Relaxed structures: P6/mmm ScB2(0001) on Pa-3 SrN2O6(111)

12 cells of ScB2(0001) on 1 of SrN2O6(111), with [01-10] along [10-1]; the film is strained by −0.2% and −0.2% in the plane and +0.2% along its normal. The learned potential PET-MAD placed the film on the substrate, for up to three pairs of terminations. DFT then relaxed up to 6 Å on each side of the interface, with the rest of the substrate held and the rest of the film rigid, and the same atoms of each slab alone.

The strained slab of P6/mmm ScB2(0001) alone (96 B and 48 Sc atoms), relaxed in r2SCAN+rVV10:
144
Lattice="10.8668 0 0 -5.4334 9.411 0 0 0 25.6" pbc="T T F"
Sc 3.609 0.439 6.694
Sc 9.043 0.439 6.694
Sc 0.893 2.007 6.694
Sc 6.326 2.007 6.694
Sc -1.824 3.576 6.694
Sc 3.609 3.576 6.694
Sc 0.893 5.145 6.694
Sc 6.326 5.144 6.694
Sc -1.824 6.713 6.694
Sc 3.609 6.713 6.694
Sc -4.541 8.281 6.694
Sc 0.893 8.281 6.694
B -0.012 0.44 8.415
B 1.798 0.437 8.414
B 5.421 0.44 8.414
B 7.231 0.438 8.414
B -0.919 2.006 8.414
B 2.704 2.009 8.415
B 4.514 2.006 8.414
B 8.138 2.009 8.415
B -0.013 3.577 8.415
B 1.798 3.575 8.414
B 5.421 3.577 8.414
B 7.232 3.575 8.414
B -2.729 5.145 8.415
B -0.919 5.143 8.414
B 2.704 5.145 8.415
B 4.514 5.143 8.414
B -3.636 6.712 8.414
B -0.013 6.714 8.414
B 1.798 6.712 8.414
B 5.421 6.714 8.415
B -2.729 8.283 8.415
B -0.919 8.28 8.414
B 2.704 8.282 8.415
B 4.514 8.281 8.414
Sc 3.609 0.439 10.196
Sc 9.043 0.439 10.196
Sc 0.893 2.007 10.196
Sc 6.326 2.007 10.196
Sc -1.824 3.576 10.196
Sc 3.609 3.576 10.196
Sc 0.893 5.144 10.196
Sc 6.326 5.144 10.196
Sc -1.824 6.713 10.196
Sc 3.609 6.713 10.196
Sc -4.541 8.281 10.196
Sc 0.893 8.281 10.196
B -0.012 0.439 11.948
B 1.799 0.439 11.948
B 5.421 0.439 11.948
B 7.232 0.439 11.948
B -0.918 2.007 11.948
B 2.704 2.007 11.948
B 4.515 2.007 11.948
B 8.138 2.007 11.948
B -0.012 3.576 11.948
B 1.799 3.576 11.948
B 5.421 3.576 11.948
B 7.232 3.576 11.948
B -2.729 5.144 11.948
B -0.918 5.144 11.948
B 2.704 5.144 11.948
B 4.515 5.144 11.948
B -3.635 6.713 11.948
B -0.012 6.713 11.948
B 1.799 6.713 11.948
B 5.421 6.713 11.948
B -2.729 8.281 11.948
B -0.918 8.281 11.948
B 2.704 8.281 11.948
B 4.515 8.281 11.948
Sc 3.61 0.439 13.716
Sc 9.043 0.439 13.716
Sc 0.893 2.007 13.716
Sc 6.327 2.007 13.716
Sc -1.824 3.576 13.716
Sc 3.61 3.576 13.716
Sc 0.893 5.144 13.716
Sc 6.327 5.144 13.716
Sc -1.824 6.713 13.716
Sc 3.61 6.713 13.716
Sc -4.54 8.281 13.716
Sc 0.893 8.281 13.716
B -0.011 0.435 15.47
B 1.8 0.435 15.47
B 5.422 0.435 15.47
B 7.234 0.435 15.47
B -0.916 2.003 15.47
B 2.705 2.003 15.47
B 4.517 2.003 15.47
B 8.139 2.003 15.47
B -0.011 3.572 15.47
B 1.8 3.572 15.47
B 5.422 3.572 15.47
B 7.234 3.572 15.47
B -2.728 5.141 15.47
B -0.916 5.141 15.47
B 2.705 5.141 15.47
B 4.517 5.141 15.47
B -3.633 6.709 15.47
B -0.011 6.709 15.47
B 1.8 6.709 15.47
B 5.422 6.709 15.47
B -2.728 8.277 15.47
B -0.916 8.277 15.47
B 2.705 8.277 15.47
B 4.517 8.277 15.47
Sc 3.608 0.435 17.278
Sc 9.042 0.435 17.278
Sc 0.892 2.003 17.278
Sc 6.325 2.003 17.278
Sc -1.825 3.572 17.278
Sc 3.608 3.572 17.278
Sc 0.892 5.14 17.278
Sc 6.325 5.14 17.278
Sc -1.825 6.709 17.278
Sc 3.608 6.709 17.278
Sc -4.542 8.277 17.278
Sc 0.892 8.277 17.278
B -0.014 0.434 18.905
B 1.798 0.432 18.903
B 5.419 0.434 18.905
B 7.231 0.432 18.903
B -0.919 2 18.903
B 2.703 2.003 18.905
B 4.514 2 18.903
B 8.136 2.003 18.905
B -0.014 3.571 18.905
B 1.798 3.569 18.903
B 5.419 3.571 18.905
B 7.231 3.569 18.903
B -2.731 5.14 18.905
B -0.919 5.137 18.903
B 2.703 5.14 18.905
B 4.514 5.137 18.903
B -3.636 6.706 18.903
B -0.014 6.708 18.905
B 1.798 6.706 18.903
B 5.419 6.708 18.905
B -2.731 8.277 18.905
B -0.919 8.274 18.903
B 2.703 8.277 18.905
B 4.514 8.274 18.903
